Relaxed structures: Fd-3m ScNi2(100) on P3121 GaPO4(10-12)

3 cells of ScNi2(100) on 1 of GaPO4(10-12), with [011] along [1-210]; the film is strained by +0.1% and −4.5% in the plane and +2.4% along its normal. The learned potential PET-MAD placed the film on the substrate, for up to three pairs of terminations. DFT then relaxed up to 6 Å on each side of the interface, with the rest of the substrate held and the rest of the film rigid, and the same atoms of each slab alone.

The interface (18 Ga, 42 Ni, 72 O, 18 P and 21 Sc atoms), relaxed in r2SCAN+rVV10:
171
Lattice="4.8423 0 0 0 13.858 0 0 0 46.08" pbc="T T F"
O 4.545 3.395 7.042
O 3.987 0.604 8.168
O 1.042 12.638 8.152
P 3.883 3.861 8.257
O 2.362 3.64 8.442
O 4.039 5.474 8.365
O 3.94 10.271 8.706
P 0.245 13.81 8.858
Ga 0.553 11.266 9.203
Ga 1.339 2.66 9.546
O 1.285 0.82 9.587
O 4.514 3.381 9.619
Ga 3.363 6.279 9.744
O 3.338 8.084 9.733
P 3.199 9.589 9.858
O 1.724 10.024 9.879
O 4.498 12.77 10.082
O 1.719 5.833 10.385
O 3.863 10.054 11.184
O 1.839 2.99 11.318
O 4.416 5.927 11.611
Ga 3.556 13.248 11.601
O 3.6 1.192 11.69
P 1.1 6.368 11.665
O 1.146 7.889 11.667
O 1.867 12.585 11.868
P 2.663 2.225 12.332
Ga 0.152 9.248 12.38
O 1.787 5.778 12.897
O 4.468 12.459 12.996
O 3.561 3.264 13.054
Ga 3.517 5.095 13.073
O 1.246 10.503 13.065
P 1.093 12.027 13.077
O 1.773 1.484 13.353
O 4.077 8.337 13.65
O 1.656 12.543 14.404
O 4.194 5.538 14.702
Ga 1.096 1.927 14.982
O 1.139 3.758 15.001
P 3.514 8.853 14.977
O 3.668 10.377 14.99
O 2.047 8.421 15.059
O 4.245 1.305 15.209
P 0.236 4.78 15.697
Ga 2.65 11.709 15.697
O 4.245 8.256 16.184
O 2.047 1.139 16.334
P 3.514 0.708 16.416
O 1.139 5.802 16.392
Ga 1.096 7.633 16.411
O 3.668 13.041 16.403
O 4.194 4.022 16.691
O 1.656 10.875 16.989
O 4.077 1.223 17.743
O 1.773 8.076 18.04
Ga 3.517 4.465 18.32
O 3.561 6.296 18.339
P 1.093 11.391 18.316
O 1.246 12.915 18.328
O 4.468 10.96 18.397
O 1.823 3.843 18.547
Ga 0.229 0.389 19.035
P 2.657 7.318 19.035
O 1.823 10.794 19.523
O 1.246 1.721 19.741
O 4.468 3.677 19.672
O 3.561 8.34 19.73
Ga 3.517 10.171 19.749
P 1.093 3.246 19.754
O 1.773 6.56 20.03
O 4.077 13.413 20.327
O 1.656 3.761 21.081
O 4.194 10.614 21.378
P 3.514 0.071 21.654
O 3.668 1.595 21.667
Ga 1.096 7.004 21.659
O 1.139 8.834 21.678
O 2.041 13.498 21.745
O 4.237 6.438 21.952
Ga 2.674 2.973 22.383
P 0.24 9.86 22.36
O 2.006 6.078 22.934
O 4.245 13.299 22.854
O 3.736 4.249 23.11
P 3.501 5.779 23.139
O 1.129 10.873 23.099
Ga 1.099 12.706 23.082
O 4.142 9.136 23.323
O 1.587 2.298 23.7
O 3.965 6.32 24.483
O 1.871 13.055 24.699
O 1.785 8.374 24.807
Ga 3.348 9.284 24.902
P 1.23 2.562 25.167
O 4.651 1.975 25.407
O 1.391 3.994 25.623
O 2.692 10.834 25.704
O 4.177 12.878 25.682
P 2.765 12.394 25.756
O 2.093 1.641 26.108
P 1.07 8.03 26.116
O 4.535 8.705 26.151
O 0.988 6.518 26.277
Ga 3.968 5.75 26.37
Sc 0.502 0.282 26.805
Ga 3.598 2.64 27.002
O 2.044 12.671 27.108
O 1.868 8.589 27.308
Sc 1.719 4.971 27.569
Sc 1.926 10.54 27.938
Ni 4.253 4.126 28.612
Ni 4.155 6.452 28.733
Ni 4.452 1.786 28.927
Ni 4.29 8.774 28.875
Ni 4.394 11.17 28.945
Ni 4.506 13.376 29.078
Sc 1.871 7.691 29.405
Sc 1.965 2.774 29.627
Sc 2.045 12.79 29.579
Ni 0.713 5.293 30.336
Ni 3.072 5.264 30.437
Ni 0.719 9.946 30.536
Ni 3.08 10.01 30.486
Ni 0.761 0.799 30.72
Ni 3.263 0.787 30.719
Sc 4.311 7.625 31.234
Sc 4.379 3.14 31.403
Sc 4.417 12.215 31.432
Ni 1.902 4.207 32.245
Ni 1.891 6.508 32.172
Ni 1.946 8.809 32.263
Ni 1.943 11.114 32.266
Ni 1.98 13.432 32.34
Ni 1.975 1.9 32.359
Sc 4.379 0.745 33.193
Sc 4.349 5.402 33.158
Sc 4.361 9.902 33.161
Ni 0.732 3.036 34.023
Ni 3.153 3.036 34.024
Ni 0.732 7.655 34.023
Ni 3.153 7.655 34.024
Ni 0.732 12.275 34.023
Ni 3.153 12.274 34.024
Sc 1.943 0.726 34.88
Sc 1.943 5.345 34.88
Sc 1.943 9.965 34.88
Ni 4.364 1.887 35.752
Ni 4.364 4.183 35.755
Ni 4.364 6.506 35.752
Ni 4.364 8.802 35.755
Ni 4.364 11.126 35.752
Ni 4.364 13.421 35.755
Sc 1.943 3.036 36.679
Sc 1.943 7.655 36.679
Sc 1.943 12.274 36.679
Ni 0.725 0.727 37.438
Ni 3.158 0.727 37.439
Ni 0.725 5.346 37.438
Ni 3.158 5.347 37.439
Ni 0.725 9.965 37.438
Ni 3.158 9.966 37.439
Sc 4.363 3.036 38.508
Sc 4.363 7.655 38.508
Sc 4.363 12.274 38.508
Ni 1.943 1.907 39.068
Ni 1.943 4.17 39.067
Ni 1.943 6.526 39.068
Ni 1.943 8.789 39.067
Ni 1.943 11.145 39.068
Ni 1.943 13.409 39.067

The strained slab of Fd-3m ScNi2(100) alone (42 Ni and 21 Sc atoms), relaxed in r2SCAN+rVV10:
63
Lattice="4.8423 0 0 0 13.858 0 0 0 25.6" pbc="T T F"
Sc 1.893 0.816 7.248
Sc 1.893 5.435 7.248
Sc 1.893 10.055 7.248
Ni 4.313 2.013 8.078
Ni 4.315 4.237 8.079
Ni 4.313 6.632 8.078
Ni 4.315 8.857 8.079
Ni 4.313 11.252 8.078
Ni 4.315 13.476 8.079
Sc 1.893 3.126 9.066
Sc 1.893 7.745 9.066
Sc 1.893 12.364 9.066
Ni 0.684 0.817 9.754
Ni 3.102 0.816 9.754
Ni 0.684 5.436 9.754
Ni 3.102 5.435 9.754
Ni 0.684 10.055 9.754
Ni 3.102 10.055 9.754
Sc 4.314 3.126 10.687
Sc 4.314 7.746 10.687
Sc 4.314 12.365 10.687
Ni 1.893 1.964 11.547
Ni 1.893 4.289 11.546
Ni 1.893 6.583 11.547
Ni 1.893 8.908 11.546
Ni 1.893 11.202 11.547
Ni 1.893 13.527 11.546
Sc 4.314 0.817 12.436
Sc 4.314 5.436 12.436
Sc 4.314 10.055 12.436
Ni 0.681 3.127 13.288
Ni 3.102 3.127 13.288
Ni 0.681 7.746 13.288
Ni 3.102 7.746 13.288
Ni 0.681 12.366 13.288
Ni 3.102 12.365 13.288
Sc 1.893 0.817 14.144
Sc 1.893 5.436 14.144
Sc 1.893 10.056 14.144
Ni 4.314 1.978 15.017
Ni 4.313 4.273 15.019
Ni 4.314 6.597 15.017
Ni 4.313 8.893 15.019
Ni 4.314 11.217 15.017
Ni 4.313 13.512 15.019
Sc 1.893 3.127 15.944
Sc 1.893 7.746 15.944
Sc 1.893 12.365 15.944
Ni 0.675 0.818 16.703
Ni 3.107 0.818 16.704
Ni 0.675 5.437 16.703
Ni 3.107 5.438 16.704
Ni 0.675 10.056 16.703
Ni 3.107 10.057 16.704
Sc 4.312 3.126 17.773
Sc 4.312 7.746 17.773
Sc 4.312 12.365 17.773
Ni 1.893 1.998 18.333
Ni 1.893 4.261 18.331
Ni 1.893 6.617 18.333
Ni 1.893 8.88 18.331
Ni 1.893 11.236 18.333
Ni 1.893 13.499 18.331

The interface (18 Ga, 42 Ni, 72 O, 18 P and 21 Sc atoms), relaxed in r2SCAN+rVV10:
171
Lattice="4.8423 0 0 0 13.858 0 0 0 46.08" pbc="T T F"
O 4.545 3.395 6.781
O 3.987 0.604 7.907
O 1.042 12.638 7.891
P 3.883 3.861 7.996
O 4.039 5.474 8.104
O 2.362 3.64 8.181
O 3.94 10.271 8.445
P 0.245 13.81 8.597
Ga 0.553 11.266 8.941
O 1.285 0.82 9.326
Ga 1.339 2.66 9.285
O 4.514 3.381 9.358
Ga 3.363 6.279 9.483
O 3.338 8.084 9.472
P 3.199 9.589 9.597
O 1.724 10.024 9.617
O 4.498 12.77 9.821
O 1.719 5.833 10.124
O 3.863 10.054 10.923
O 1.839 2.99 11.056
O 4.416 5.927 11.35
Ga 3.556 13.248 11.339
O 3.6 1.192 11.428
P 1.1 6.368 11.404
O 1.146 7.889 11.406
O 1.867 12.585 11.607
P 2.663 2.225 12.071
Ga 0.152 9.248 12.118
O 1.787 5.778 12.636
O 4.468 12.459 12.735
O 3.561 3.264 12.792
Ga 3.517 5.095 12.811
O 1.246 10.503 12.803
P 1.093 12.027 12.816
O 1.773 1.484 13.092
O 4.077 8.337 13.389
O 1.656 12.543 14.143
O 4.194 5.538 14.44
Ga 1.096 1.927 14.721
O 1.139 3.758 14.74
P 3.514 8.853 14.716
O 3.668 10.377 14.729
O 2.047 8.421 14.798
O 4.245 1.305 14.948
P 0.236 4.78 15.435
Ga 2.65 11.709 15.435
O 4.245 8.256 15.923
O 2.047 1.139 16.073
O 1.139 5.802 16.131
Ga 1.096 7.633 16.15
O 3.668 13.041 16.142
P 3.514 0.708 16.154
O 4.194 4.022 16.43
O 1.656 10.875 16.728
O 4.077 1.223 17.481
O 1.773 8.076 17.779
Ga 3.517 4.465 18.059
O 3.561 6.296 18.078
O 4.468 10.96 18.136
P 1.093 11.391 18.055
O 1.246 12.915 18.067
O 1.823 3.843 18.286
Ga 0.229 0.389 18.774
P 2.657 7.318 18.774
O 1.823 10.794 19.262
O 4.468 3.677 19.411
O 1.246 1.721 19.48
P 1.093 3.246 19.493
O 3.561 8.34 19.469
Ga 3.517 10.171 19.488
O 1.773 6.56 19.769
O 4.077 13.413 20.066
O 1.656 3.761 20.82
O 4.194 10.614 21.117
P 3.514 0.071 21.393
O 3.668 1.595 21.406
Ga 1.096 7.004 21.398
O 1.139 8.834 21.416
O 2.04 13.488 21.476
O 4.248 6.428 21.631
P 0.186 9.809 22.101
Ga 2.668 2.963 22.16
O 4.246 13.305 22.588
O 2.045 6.128 22.686
O 3.765 4.267 22.784
P 3.535 5.787 22.834
Ga 1.081 12.666 22.804
O 4.069 8.965 22.943
O 1.019 10.823 22.907
O 1.983 2.364 23.765
O 4.043 6.306 24.184
O 1.542 8.438 24.435
Ga 3.146 9.308 24.433
O 1.84 13.162 24.374
O 3.274 11.098 24.588
O 0.992 4.307 25.024
P 1.367 2.83 25.097
P 2.834 12.4 25.244
O 0.16 1.925 25.368
O 4.082 13.221 25.503
Ga 4.395 5.31 25.784
P 0.879 8.296 25.814
O 4.233 8.677 25.815
O 2.353 2.651 26.317
O 1.018 6.856 26.334
O 2.107 12.088 26.59
Ga 4.552 0.726 26.728
O 1.65 9.29 26.715
Ni 3.358 4.136 27.55
Ni 3.12 8.659 27.856
Ni 2.824 13.29 27.949
Sc 2.119 6.263 28.029
Sc 2.062 1.869 28.216
Sc 1.639 10.846 28.157
Ni 4.469 0.675 29.082
Ni 4.559 5.261 29.205
Ni 4.437 3.004 29.354
Ni 4.474 7.578 29.397
Ni 4.405 9.84 29.394
Ni 4.386 12.201 29.389
Sc 2.067 4.101 30.173
Sc 2.033 8.595 30.189
Sc 1.934 13.303 30.192
Ni 0.865 1.737 30.95
Ni 3.288 1.699 30.992
Ni 0.904 6.331 30.992
Ni 3.334 6.31 31.03
Ni 0.818 10.975 31.03
Ni 3.231 10.987 31.048
Sc 4.5 4.031 31.862
Sc 4.472 8.658 31.905
Sc 4.417 13.306 31.88
Ni 2.067 2.895 32.731
Ni 2.039 0.594 32.758
Ni 2.07 5.207 32.777
Ni 2.07 7.505 32.758
Ni 2.045 9.831 32.779
Ni 2.031 12.128 32.773
Sc 4.478 1.733 33.661
Sc 4.478 6.352 33.661
Sc 4.478 10.972 33.661
Ni 0.844 4.043 34.498
Ni 3.277 4.043 34.502
Ni 0.844 8.662 34.498
Ni 3.277 8.663 34.502
Ni 0.844 13.282 34.498
Ni 3.277 13.282 34.502
Sc 2.057 1.751 35.337
Sc 2.057 6.371 35.337
Sc 2.057 10.99 35.337
Ni 4.481 0.571 36.261
Ni 4.48 2.877 36.255
Ni 4.481 5.19 36.261
Ni 4.48 7.496 36.255
Ni 4.481 9.81 36.261
Ni 4.48 12.115 36.255
Sc 2.056 4.098 37.07
Sc 2.056 8.718 37.07
Sc 2.056 13.337 37.07
Ni 0.875 1.735 37.968
Ni 3.242 1.736 37.965
Ni 0.875 6.354 37.968
Ni 3.242 6.355 37.965
Ni 0.875 10.973 37.968
Ni 3.242 10.975 37.965
Sc 4.477 4.126 38.86
Sc 4.477 8.745 38.86
Sc 4.477 13.365 38.86
Ni 2.055 3.298 39.318
Ni 2.055 7.917 39.318
Ni 2.055 12.537 39.318

The strained slab of Fd-3m ScNi2(100) alone (42 Ni and 21 Sc atoms), relaxed in r2SCAN+rVV10:
63
Lattice="4.8423 0 0 0 13.858 0 0 0 25.6" pbc="T T F"
Ni 2.958 4.049 7.098
Ni 2.958 8.667 7.098
Ni 2.957 13.286 7.098
Sc 1.861 1.74 7.492
Sc 1.859 6.36 7.49
Sc 1.858 10.978 7.49
Ni 4.466 0.559 8.476
Ni 4.467 2.921 8.475
Ni 4.466 5.178 8.476
Ni 4.467 7.54 8.475
Ni 4.466 9.797 8.476
Ni 4.466 12.159 8.475
Sc 2.001 4.052 9.38
Sc 2 8.671 9.38
Sc 2 13.29 9.38
Ni 0.826 1.741 10.173
Ni 3.257 1.742 10.161
Ni 0.826 6.361 10.173
Ni 3.257 6.361 10.162
Ni 0.826 10.98 10.173
Ni 3.257 10.98 10.162
Sc 4.444 4.052 11.085
Sc 4.444 8.672 11.085
Sc 4.444 13.291 11.084
Ni 2.045 0.596 11.937
Ni 2.045 2.894 11.931
Ni 2.045 5.216 11.937
Ni 2.045 7.514 11.931
Ni 2.045 9.835 11.937
Ni 2.044 12.133 11.931
Sc 4.466 1.744 12.833
Sc 4.466 6.364 12.833
Sc 4.466 10.983 12.833
Ni 0.832 4.054 13.67
Ni 3.265 4.055 13.674
Ni 0.832 8.674 13.67
Ni 3.265 8.674 13.674
Ni 0.832 13.293 13.67
Ni 3.265 13.293 13.674
Sc 2.045 1.763 14.509
Sc 2.045 6.382 14.509
Sc 2.045 11.002 14.509
Ni 4.469 0.582 15.433
Ni 4.468 2.888 15.428
Ni 4.469 5.202 15.433
Ni 4.468 7.507 15.428
Ni 4.469 9.821 15.433
Ni 4.468 12.127 15.428
Sc 2.044 4.11 16.242
Sc 2.044 8.729 16.242
Sc 2.044 13.348 16.242
Ni 0.863 1.746 17.14
Ni 3.23 1.748 17.137
Ni 0.863 6.365 17.14
Ni 3.23 6.367 17.137
Ni 0.863 10.985 17.14
Ni 3.23 10.986 17.137
Sc 4.465 4.137 18.032
Sc 4.465 8.757 18.032
Sc 4.465 13.376 18.032
Ni 2.043 3.31 18.49
Ni 2.043 7.929 18.49
Ni 2.043 12.548 18.49

The interface (18 Ga, 42 Ni, 72 O, 18 P and 21 Sc atoms), relaxed in r2SCAN+rVV10:
171
Lattice="4.8423 0 0 0 13.858 0 0 0 46.08" pbc="T T F"
O 4.545 3.395 6.823
O 3.987 0.604 7.949
O 1.042 12.638 7.933
P 3.883 3.861 8.038
O 4.039 5.474 8.146
O 2.362 3.64 8.223
O 3.94 10.271 8.487
P 0.245 13.81 8.639
Ga 0.553 11.266 8.984
Ga 1.339 2.66 9.327
O 1.285 0.82 9.368
O 4.514 3.381 9.4
Ga 3.363 6.279 9.525
O 3.338 8.084 9.515
P 3.199 9.589 9.64
O 1.724 10.024 9.66
O 4.498 12.77 9.863
O 1.719 5.833 10.166
O 3.863 10.054 10.965
O 1.839 2.99 11.099
O 4.416 5.927 11.392
P 1.1 6.368 11.446
O 1.146 7.889 11.448
Ga 3.556 13.248 11.382
O 3.6 1.192 11.471
O 1.867 12.585 11.649
P 2.663 2.225 12.113
Ga 0.152 9.248 12.161
O 1.787 5.778 12.678
O 3.561 3.264 12.835
O 1.246 10.503 12.846
O 4.468 12.459 12.777
Ga 3.517 5.095 12.854
P 1.093 12.027 12.858
O 1.773 1.484 13.134
O 4.077 8.337 13.432
O 1.656 12.543 14.185
O 4.194 5.538 14.483
Ga 1.096 1.927 14.763
O 1.139 3.758 14.782
O 2.047 8.421 14.84
P 3.514 8.853 14.759
O 3.668 10.377 14.771
O 4.245 1.305 14.99
P 0.236 4.78 15.478
Ga 2.65 11.709 15.478
O 4.245 8.256 15.965
O 2.047 1.139 16.115
P 3.514 0.708 16.197
O 1.139 5.802 16.173
Ga 1.096 7.633 16.192
O 3.668 13.041 16.184
O 4.194 4.022 16.473
O 1.656 10.875 16.77
O 4.077 1.223 17.524
O 1.773 8.076 17.821
Ga 3.517 4.465 18.102
O 3.561 6.296 18.12
P 1.093 11.391 18.097
O 1.246 12.915 18.11
O 4.468 10.96 18.178
O 1.823 3.843 18.328
Ga 0.229 0.389 18.816
P 2.657 7.318 18.816
O 1.823 10.794 19.304
O 1.246 1.721 19.522
P 1.093 3.246 19.535
O 4.468 3.677 19.454
O 3.561 8.34 19.512
Ga 3.517 10.171 19.53
O 1.773 6.56 19.811
O 4.077 13.413 20.108
O 1.656 3.761 20.862
O 4.194 10.614 21.159
P 3.514 0.071 21.435
O 3.668 1.595 21.448
Ga 1.096 7.004 21.44
O 1.139 8.834 21.459
O 2.036 13.504 21.546
O 4.252 6.435 21.73
P 0.227 9.84 22.142
Ga 2.672 2.959 22.169
O 4.229 13.307 22.637
O 2.046 6.194 22.781
O 3.704 4.276 22.858
P 3.522 5.802 22.926
O 1.112 10.854 22.876
Ga 1.071 12.686 22.868
O 4.158 9.048 23.083
O 1.643 2.29 23.533
O 4.058 6.283 24.284
O 1.769 8.58 24.636
Ga 3.357 9.479 24.622
O 1.524 13 24.59
O 4.334 2.318 24.765
P 0.964 2.752 24.825
O 3.386 11.281 24.764
O 1.093 4.252 25.075
P 2.685 12.473 25.433
O 3.732 13.566 25.589
Ga 4.553 5.381 25.867
O 1.633 1.964 26.031
P 1.119 8.418 26.016
O 4.471 8.852 25.983
Ga 3.558 1.468 26.212
O 1.206 6.956 26.478
O 2.139 12.064 26.82
O 1.857 9.365 26.97
Ni 3.865 4.897 28.031
Ni 3.696 9.491 28.09
Sc 1.367 1.776 28.248
Ni 3.832 2.655 28.205
Ni 3.78 7.166 28.221
Ni 3.706 11.949 28.17
Ni 3.829 0.393 28.319
Sc 1.285 10.862 28.314
Sc 1.391 6.087 28.441
Ni 0.186 3.855 29.816
Ni 2.591 3.88 29.796
Ni 0.159 8.461 29.807
Ni 2.587 8.404 29.863
Ni 0.183 12.98 29.855
Ni 2.587 13.08 29.916
Sc 3.766 10.728 30.444
Sc 3.804 1.52 30.534
Sc 3.803 6.138 30.526
Ni 1.33 0.349 31.54
Ni 1.393 2.662 31.5
Ni 1.384 4.974 31.529
Ni 1.342 7.271 31.509
Ni 1.361 9.59 31.515
Ni 1.371 11.884 31.554
Sc 3.796 3.825 32.381
Sc 3.785 8.444 32.364
Sc 3.783 13.04 32.373
Ni 0.154 1.518 33.258
Ni 2.581 1.508 33.254
Ni 0.154 6.126 33.262
Ni 2.579 6.135 33.26
Ni 0.151 10.733 33.263
Ni 2.572 10.73 33.272
Sc 1.365 3.816 34.092
Sc 1.365 8.436 34.092
Sc 1.365 13.055 34.092
Ni 3.787 0.345 35
Ni 3.786 2.666 35
Ni 3.787 4.965 35
Ni 3.786 7.285 35
Ni 3.787 9.584 35
Ni 3.786 11.904 35
Sc 1.364 1.506 35.849
Sc 1.364 6.125 35.849
Sc 1.364 10.744 35.849
Ni 0.148 3.814 36.78
Ni 2.574 3.817 36.774
Ni 0.148 8.433 36.78
Ni 2.574 8.437 36.774
Ni 0.148 13.052 36.78
Ni 2.574 13.056 36.774
Sc 3.785 1.503 37.474
Sc 3.785 6.122 37.474
Sc 3.785 10.742 37.474
Ni 1.364 0.386 38.456
Ni 1.372 2.623 38.452
Ni 1.364 5.005 38.456
Ni 1.372 7.242 38.452
Ni 1.364 9.625 38.456
Ni 1.372 11.861 38.452
Sc 3.785 3.809 39.284
Sc 3.785 8.428 39.284
Sc 3.785 13.047 39.284

The strained slab of Fd-3m ScNi2(100) alone (42 Ni and 21 Sc atoms), relaxed in r2SCAN+rVV10:
63
Lattice="4.8423 0 0 0 13.858 0 0 0 25.6" pbc="T T F"
Ni 3.771 0.357 7.242
Ni 3.771 2.634 7.242
Ni 3.771 4.976 7.242
Ni 3.771 7.253 7.242
Ni 3.771 9.595 7.242
Ni 3.771 11.872 7.242
Sc 1.35 1.494 7.771
Sc 1.35 6.114 7.771
Sc 1.35 10.733 7.771
Ni 0.139 3.805 8.862
Ni 2.561 3.805 8.862
Ni 0.139 8.424 8.863
Ni 2.561 8.424 8.862
Ni 0.139 13.043 8.863
Ni 2.561 13.043 8.862
Sc 3.771 1.495 9.632
Sc 3.771 6.114 9.632
Sc 3.771 10.734 9.632
Ni 1.35 0.334 10.559
Ni 1.35 2.655 10.559
Ni 1.35 4.953 10.559
Ni 1.35 7.275 10.559
Ni 1.35 9.572 10.559
Ni 1.35 11.894 10.559
Sc 3.771 3.805 11.464
Sc 3.771 8.424 11.464
Sc 3.771 13.043 11.464
Ni 0.141 1.495 12.301
Ni 2.559 1.495 12.301
Ni 0.141 6.114 12.301
Ni 2.559 6.114 12.301
Ni 0.141 10.734 12.301
Ni 2.559 10.733 12.301
Sc 1.35 3.805 13.143
Sc 1.35 8.425 13.143
Sc 1.35 13.044 13.143
Ni 3.772 0.334 14.052
Ni 3.771 2.654 14.052
Ni 3.772 4.954 14.052
Ni 3.771 7.274 14.052
Ni 3.772 9.573 14.052
Ni 3.771 11.893 14.052
Sc 1.349 1.494 14.901
Sc 1.349 6.114 14.901
Sc 1.349 10.733 14.901
Ni 0.133 3.803 15.832
Ni 2.559 3.806 15.826
Ni 0.133 8.422 15.832
Ni 2.559 8.425 15.826
Ni 0.133 13.041 15.832
Ni 2.559 13.045 15.826
Sc 3.769 1.492 16.526
Sc 3.769 6.111 16.526
Sc 3.769 10.73 16.526
Ni 1.349 0.375 17.508
Ni 1.356 2.612 17.504
Ni 1.349 4.994 17.508
Ni 1.356 7.231 17.504
Ni 1.349 9.614 17.508
Ni 1.356 11.85 17.504
Sc 3.77 3.798 18.336
Sc 3.77 8.417 18.336
Sc 3.77 13.036 18.336
